Relaxed structures: P63/mmc Pt2B(10-10) on I-42d AgInS2(103)

2 cells of Pt2B(10-10) on 1 of AgInS2(103), with [1-210] along [010]; the film is strained by +1.2% and +0.5% in the plane and −1.4% along its normal. The learned potential PET-MAD placed the film on the substrate, for up to three pairs of terminations. DFT then relaxed up to 6 Å on each side of the interface, with the rest of the substrate held and the rest of the film rigid, and the same atoms of each slab alone.

The interface (14 Ag, 20 B, 14 In, 40 Pt and 28 S atoms), relaxed in r2SCAN+rVV10:
116
Lattice="5.8769 0 0 -2.9384 10.4511 0 0 0 48" pbc="T T F"
S 4.721 3.719 7.218
S 1.547 10.015 7.715
Ag 3.026 5.101 8.072
Ag 3.476 1.804 8.279
In 0.421 8.437 9.024
In -0.067 4.017 9.344
S 1.297 6.155 9.306
S 1.451 2.081 9.82
Ag 5.552 0.11 9.928
S -1.445 8.672 10.593
Ag 3.158 6.532 11.113
S 4.449 4.409 11.405
In 2.888 2.525 11.784
S 4.377 0.564 12.159
In 0 9.047 12.593
S 1.469 7.104 13.02
Ag 0 5.061 13.382
S 1.529 3.067 13.777
Ag 0 1.074 14.171
S -1.469 9.482 14.534
In 2.938 7.539 14.96
S -1.529 5.546 15.355
In 2.938 3.553 15.75
S 4.408 1.61 16.176
Ag 0 10.018 16.539
S 1.529 8.024 16.933
Ag 0 6.031 17.328
S 1.469 3.987 17.69
In 0 2.045 18.117
S 1.409 0.052 18.512
In 2.938 8.51 18.906
S -1.469 6.567 19.333
Ag 2.938 4.523 19.696
S 4.468 2.53 20.09
Ag 2.938 0.537 20.485
S 1.469 8.944 20.847
In 0 7.002 21.274
S 1.409 5.009 21.669
In 0 3.016 22.063
S 1.469 1.073 22.49
Ag 2.938 9.48 22.852
S -1.409 7.487 23.247
Ag 2.982 5.488 23.567
S 4.366 3.431 23.968
In 2.953 1.463 24.431
S 1.386 9.905 24.817
In -0.088 7.961 25.321
S 1.544 6.128 25.547
Ag 0.138 4.107 25.757
S 1.359 1.949 26.256
Ag -2.708 10.166 26.69
S -1.384 8.213 27.466
S 4.396 4.499 27.658
In 2.659 6.423 27.732
S 4.197 0.51 28.223
In 2.596 2.78 28.223
B 5.016 1.161 29.721
Pt -0.964 7.834 29.944
Pt -0.912 4.852 29.958
Pt 1.92 4.913 29.953
Pt 1.956 7.689 30.002
B 2.111 1.038 30.439
Pt 0.637 2.456 30.372
B 3.488 6.346 30.609
B 0.453 6.351 30.605
Pt 0.687 10.132 30.555
Pt -2.391 10.204 30.731
Pt 3.576 2.551 30.792
B 0.534 1.191 32.36
B 3.482 1.177 32.436
Pt 0.458 5.019 32.416
Pt 3.422 5.059 32.389
Pt 0.45 7.834 32.389
Pt 3.44 7.838 32.389
Pt 1.972 2.596 33.221
Pt 4.988 2.585 33.183
B -0.991 6.432 33.214
B 1.956 6.447 33.201
Pt -0.905 10.277 33.222
Pt 1.989 10.259 33.225
B 1.95 1.196 34.885
B 4.888 1.196 34.885
Pt -0.989 5.016 34.887
Pt 1.95 5.016 34.887
Pt -0.989 7.828 34.883
Pt 1.95 7.828 34.883
Pt 0.482 2.603 35.702
Pt 3.42 2.603 35.702
B 0.481 6.422 35.701
B 3.419 6.422 35.701
Pt -2.458 10.241 35.702
Pt 0.48 10.241 35.702
Pt 0.48 5.05 37.403
Pt 3.419 5.05 37.403
Pt 0.475 7.794 37.405
Pt 3.413 7.794 37.405
B 0.484 1.192 37.457
B 3.423 1.192 37.457
Pt 1.951 2.631 38.105
Pt 4.889 2.631 38.105
Pt -0.985 10.208 38.105
Pt 1.953 10.208 38.105
B -0.993 6.418 38.28
B 1.946 6.418 38.28
Pt -0.989 4.997 40.033
Pt 1.95 4.997 40.033
Pt -0.994 7.792 40.045
Pt 1.944 7.792 40.045
B 0.48 6.39 40.448
B 3.418 6.39 40.448
Pt 0.483 2.571 40.519
Pt 3.422 2.571 40.519
Pt -2.452 10.216 40.52
Pt 0.486 10.216 40.52
B 1.954 1.169 40.819
B 4.892 1.169 40.819

The strained slab of P63/mmc Pt2B(10-10) alone (20 B and 40 Pt atoms), relaxed in r2SCAN+rVV10:
60
Lattice="5.8769 0 0 -2.9384 10.4511 0 0 0 25.6" pbc="T T F"
B 0.511 6.417 7.348
B 3.45 6.417 7.348
B 1.965 1.19 7.598
B 4.904 1.19 7.598
Pt -0.944 5.003 7.64
Pt 1.994 5.003 7.64
Pt -0.968 7.83 7.636
Pt 1.971 7.83 7.636
Pt 0.488 2.566 8.051
Pt 3.427 2.566 8.051
Pt -2.437 10.269 8.059
Pt 0.502 10.269 8.059
B 0.499 1.204 9.826
B 3.438 1.204 9.826
Pt 0.518 4.99 10.011
Pt 3.456 4.99 10.011
Pt 0.498 7.871 10.006
Pt 3.437 7.871 10.006
Pt 1.959 2.568 10.695
Pt 4.897 2.568 10.695
B -0.962 6.432 10.658
B 1.976 6.432 10.658
Pt -0.96 10.295 10.699
Pt 1.978 10.295 10.699
B 1.974 1.207 12.39
B 4.912 1.207 12.39
Pt -0.965 5.027 12.392
Pt 1.974 5.027 12.392
Pt -0.965 7.839 12.388
Pt 1.973 7.839 12.388
Pt 0.505 2.614 13.207
Pt 3.444 2.614 13.207
B 0.504 6.433 13.206
B 3.443 6.433 13.206
Pt -2.435 10.252 13.207
Pt 0.504 10.252 13.207
Pt 0.504 5.061 14.908
Pt 3.442 5.061 14.908
Pt 0.499 7.805 14.91
Pt 3.437 7.805 14.91
B 0.508 1.203 14.962
B 3.446 1.203 14.962
Pt 1.975 2.642 15.611
Pt 4.913 2.642 15.611
Pt -0.962 10.219 15.61
Pt 1.977 10.219 15.61
B -0.969 6.429 15.785
B 1.97 6.429 15.785
Pt -0.965 5.008 17.538
Pt 1.973 5.008 17.538
Pt -0.971 7.803 17.55
Pt 1.968 7.803 17.55
Pt 0.507 2.582 18.024
Pt 3.446 2.582 18.024
B 0.503 6.401 17.953
B 3.442 6.401 17.953
Pt -2.428 10.227 18.025
Pt 0.51 10.227 18.025
B 1.978 1.18 18.324
B 4.916 1.18 18.324

The interface (14 Ag, 20 B, 14 In, 40 Pt and 28 S atoms), relaxed in r2SCAN+rVV10:
116
Lattice="5.8769 0 0 -2.9384 10.4511 0 0 0 48" pbc="T T F"
S 1.687 5.009 6.906
S 1.336 1.138 7.959
In 0.487 3.474 8.147
Ag 2.468 5.723 9.082
S -1.583 7.694 9.065
In -2.632 9.854 9.267
S 4.49 3.738 9.723
Ag 2.836 1.82 9.903
S 1.237 10.121 10.6
In -0.026 7.966 10.936
S 1.448 6.047 11.366
In -0.034 4.077 11.747
S 1.491 2.157 12.128
Ag 0.004 0.099 12.455
S -1.409 8.562 12.929
Ag 2.938 6.568 13.324
S 4.408 4.524 13.686
In 2.938 2.582 14.113
S 4.347 0.589 14.508
In 0 9.047 14.902
S 1.469 7.104 15.329
Ag 0 5.061 15.691
S 1.529 3.067 16.086
Ag 0 1.074 16.481
S -1.469 9.482 16.843
In 2.938 7.539 17.27
S -1.529 5.546 17.664
In 2.938 3.553 18.059
S 4.408 1.61 18.486
Ag 0 10.018 18.848
S 1.529 8.024 19.243
Ag 0 6.031 19.637
S 1.469 3.987 20
In 0 2.045 20.427
S 1.409 0.052 20.821
In 2.938 8.51 21.216
S -1.469 6.567 21.643
Ag 2.938 4.523 22.005
S 4.468 2.53 22.4
Ag 2.938 0.537 22.794
S 1.469 8.944 23.157
In 0 7.002 23.584
S 1.453 5.034 23.992
In 0.04 3.057 24.338
S 1.394 1.028 24.696
Ag 3.14 9.298 25.076
S -1.379 7.319 25.659
Ag 2.787 5.525 26.132
S 4.337 3.441 26.212
In 3.089 1.352 26.473
S 1.28 9.673 26.802
In -0.26 7.912 27.878
S 1.212 5.84 28.011
S 1.401 1.96 28.172
Ag -2.826 10.168 28.415
Ag -0.528 3.889 28.467
B 1.889 2.078 29.957
Pt -1.161 8.759 30.243
Pt -1.207 5.927 30.29
Pt 1.832 5.86 30.254
B 4.892 2.094 30.416
Pt 1.705 8.751 30.374
Pt 3.369 0.747 30.834
Pt 3.379 3.446 30.772
B 0.3 7.274 30.914
B 3.241 7.334 30.859
Pt 0.494 0.706 30.985
Pt 0.496 3.47 30.997
B 3.346 2.091 32.566
B 0.403 2.102 32.684
Pt 0.334 5.926 32.676
Pt 3.232 5.895 32.692
Pt 0.304 8.734 32.731
Pt 3.276 8.723 32.678
Pt 1.898 0.714 33.488
Pt 4.802 0.716 33.504
Pt 1.906 3.479 33.453
Pt 4.788 3.493 33.504
B -1.152 7.313 33.479
B 1.8 7.319 33.48
B 1.829 2.097 35.155
B 4.768 2.097 35.155
Pt -1.109 5.916 35.157
Pt 1.829 5.916 35.157
Pt -1.109 8.729 35.153
Pt 1.829 8.729 35.153
Pt 0.359 0.69 35.972
Pt 3.298 0.69 35.972
Pt 0.361 3.503 35.972
Pt 3.3 3.503 35.972
B 0.36 7.322 35.971
B 3.298 7.322 35.971
B 0.364 2.093 37.727
B 3.302 2.093 37.727
Pt 0.359 5.95 37.673
Pt 3.298 5.95 37.673
Pt 0.354 8.694 37.675
Pt 3.293 8.694 37.675
Pt 1.833 0.657 38.375
Pt 4.771 0.657 38.375
Pt 1.831 3.531 38.376
Pt 4.769 3.531 38.376
B -1.113 7.319 38.55
B 1.825 7.319 38.55
Pt -1.109 5.897 40.303
Pt 1.829 5.897 40.303
Pt -1.115 8.692 40.315
Pt 1.824 8.692 40.315
B 0.359 7.29 40.718
B 3.297 7.29 40.718
Pt 0.366 0.665 40.79
Pt 3.304 0.665 40.79
Pt 0.363 3.472 40.789
Pt 3.301 3.472 40.789
B 1.833 2.069 41.089
B 4.772 2.069 41.089
